Relaxed surfaces of Na3Cd2SbO6 (C2/m)

Miller indices refer to the conventional cell with roughly a = 5.8 Å, b = 10.0 Å, c = 5.8 Å, beta = 109.7°. A slab's termination, or an adsorbate's site, needn't be the most stable one. Unless it was free, the lattice is the bulk crystal's, which may come from another functional.

A (131) slab (10 Cd, 15 Na, 30 O and 5 Sb atoms), relaxed in r2SCAN:
60
Lattice="7.3462 0 0 3.0369 8.8552 0 0 0 24.6608" pbc="T T F"
Na 1.505 4.353 7.526
Na 2.882 1.403 7.611
O 8.009 2.154 7.557
Na 7.413 7.373 7.638
O 5.068 7.769 7.608
Cd 0.047 0.05 7.689
Cd 5.99 2.959 7.688
O 3.901 4.03 7.662
O 6.352 5.265 7.663
O 2.617 6.532 7.686
Sb 4.507 5.914 7.895
O 5.163 0.732 7.975
O 4.466 5.896 9.851
O 7.05 0.046 10.018
Sb 5.14 0.729 9.992
O 3.212 1.371 9.995
Na 8.1 2.202 9.965
O 5.739 2.653 10.002
Cd 3.674 3.632 10.006
Na 6.689 5.111 10.027
Cd 9.568 6.639 10.019
O 7.526 7.669 10.014
Na 5.197 8.15 10.074
O 1.546 4.435 10.297
O 5.122 0.725 12.028
Na 0 0 12.33
Cd 2.96 1.476 12.332
O 0.897 2.514 12.342
Na 5.896 2.955 12.343
O 3.433 3.774 12.325
Sb 1.518 4.428 12.33
O 6.95 5.081 12.336
Na 4.487 5.9 12.318
O 9.486 6.341 12.319
Cd 7.423 7.38 12.328
O 5.261 8.131 12.632
O 8.837 4.421 14.364
Na 5.186 0.705 14.587
O 2.857 1.186 14.646
Cd 0.815 2.216 14.642
Na 3.694 3.744 14.634
O 3.333 8.809 14.643
Cd 6.709 5.223 14.655
O 4.644 6.202 14.658
Na 2.283 6.653 14.696
O 7.171 7.485 14.666
Sb 5.243 8.126 14.669
O 5.917 2.959 14.81
O 5.22 8.123 16.686
Sb 5.876 2.941 16.766
Na 2.97 1.483 17.022
O 7.766 2.323 16.974
O 4.031 3.59 16.998
O 6.482 4.826 16.999
Cd 4.393 5.897 16.973
Na 7.501 7.452 17.05
Cd 10.336 8.806 16.972
O 5.315 1.087 17.053
Na 8.878 4.503 17.135
O 2.374 6.701 17.104

A (10-1) slab (10 Cd, 15 Na, 30 O and 5 Sb atoms), relaxed in r2SCAN:
60
Lattice="6.5626 0 0 0 9.8109 0 0 0 24.8356" pbc="T T F"
O 3.433 0 7.521
Na 1.722 1.564 7.646
Na 1.529 4.905 7.582
Na 1.722 8.247 7.646
Cd 4.845 1.62 7.705
O 3.418 3.497 7.718
O 6.167 3.505 7.698
O 3.418 6.314 7.718
O 6.167 6.306 7.698
Cd 4.845 8.191 7.705
O 6.54 0 8.034
Sb 4.765 4.905 7.955
O 4.876 4.905 9.899
Na 3.269 0 9.967
Sb 6.544 0 10.038
O 1.412 1.448 10.05
O 1.412 8.363 10.05
O 5.126 1.452 10.066
Na 3.187 3.192 10.1
Cd 6.539 3.245 10.085
Na 3.187 6.619 10.1
Cd 6.539 6.565 10.085
O 5.126 8.359 10.066
O 1.531 4.905 10.394
O 6.561 0 12.055
Cd 1.58 1.62 12.418
Na 4.861 1.627 12.418
O 0.162 3.461 12.418
O 2.998 3.461 12.418
Sb 1.58 4.905 12.418
Na 4.861 4.905 12.418
O 0.162 6.35 12.418
O 2.998 6.35 12.418
Cd 1.58 8.191 12.418
Na 4.861 8.184 12.418
O 3.161 0 12.78
O 1.629 4.905 14.441
Na 6.535 3.192 14.736
Na 6.535 6.619 14.736
Sb 3.178 0 14.798
O 1.747 1.448 14.786
O 4.596 1.452 14.77
Cd 3.184 3.245 14.75
Cd 3.184 6.565 14.75
O 1.747 8.363 14.786
O 4.596 8.359 14.77
Na 6.453 0 14.869
O 4.846 4.905 14.937
O 3.182 0 16.801
Sb 4.957 4.905 16.88
Cd 4.877 1.62 17.131
O 3.555 3.505 17.138
O 6.304 3.497 17.117
O 3.555 6.306 17.138
O 6.304 6.314 17.117
Cd 4.877 8.191 17.131
Na 1.437 1.564 17.189
Na 1.437 8.247 17.189
O 6.289 0 17.315
Na 1.631 4.905 17.254

A (010) slab (6 Cd, 9 Na, 18 O and 3 Sb atoms), relaxed in r2SCAN:
36
Lattice="5.693 0 0 -1.9573 5.3956 0 0 0 27.9435" pbc="T T F"
Na 0 0 7.469
O 3.754 1.611 7.642
Cd 1.868 2.698 7.582
O -0.019 3.784 7.642
Na 2.846 0 9.033
Sb -0.979 2.698 9.027
O 0.651 1.492 9.068
O 3.085 3.903 9.068
O 3.873 1.554 10.501
O -0.137 3.841 10.501
Cd 1.868 2.698 10.711
Na 0 0 10.752
Na 2.846 0 12.312
Cd -0.979 2.698 12.328
O 1.051 1.522 12.533
O 2.685 3.873 12.533
Na 0 0 13.972
O 3.535 1.571 13.972
Sb 1.868 2.698 13.972
O 0.201 3.824 13.972
O 1.051 1.522 15.41
O 2.685 3.873 15.41
Na 2.846 0 15.631
Cd -0.979 2.698 15.615
Na 0 0 17.192
Cd 1.868 2.698 17.232
O 3.873 1.554 17.443
O -0.137 3.841 17.443
Na 2.846 0 18.911
O 0.651 1.492 18.875
Sb -0.979 2.698 18.917
O 3.085 3.903 18.875
O 3.754 1.611 20.301
O -0.019 3.784 20.301
Cd 1.868 2.698 20.362
Na 0 0 20.475

A (11-1) slab (6 Cd, 9 Na, 18 O and 3 Sb atoms), relaxed in r2SCAN:
36
Lattice="5.6715 0 0 1.8749 6.289 0 0 0 26.9027" pbc="T T F"
O 5.547 3.371 7.481
Cd 3.725 2.404 7.931
Na 4.446 5.414 7.87
O 1.899 1.449 8.547
O 2.541 4.218 8.616
Sb 6.584 3.164 9.151
Na 0.109 0.013 9.391
O 5.739 4.911 9.844
O 4.991 2.104 9.882
Na 2.893 0.851 10.635
Cd 3.78 3.968 10.654
O 1.768 2.935 10.998
O 2.967 5.913 11.63
Cd 6.619 4.827 12.024
Na 5.696 1.711 12.062
O 4.625 3.931 12.828
O 3.58 0.378 12.851
Na 2.857 2.53 13.451
Sb 3.795 5.674 13.451
O 1.089 1.129 14.074
O 2.135 4.682 14.051
Na 5.69 3.349 14.84
Cd 4.767 0.232 14.879
O 4.622 5.435 15.273
O 3.947 2.124 15.905
Cd 1.935 1.092 16.248
Na 2.822 4.209 16.268
O 6.395 2.956 17.021
O 5.647 0.149 17.058
Na 5.606 5.047 17.512
Sb 4.802 1.895 17.751
O 3.174 0.842 18.286
O 3.816 3.611 18.356
Cd 1.99 2.656 18.972
Na 3.144 5.935 19.033
O 5.839 1.689 19.422
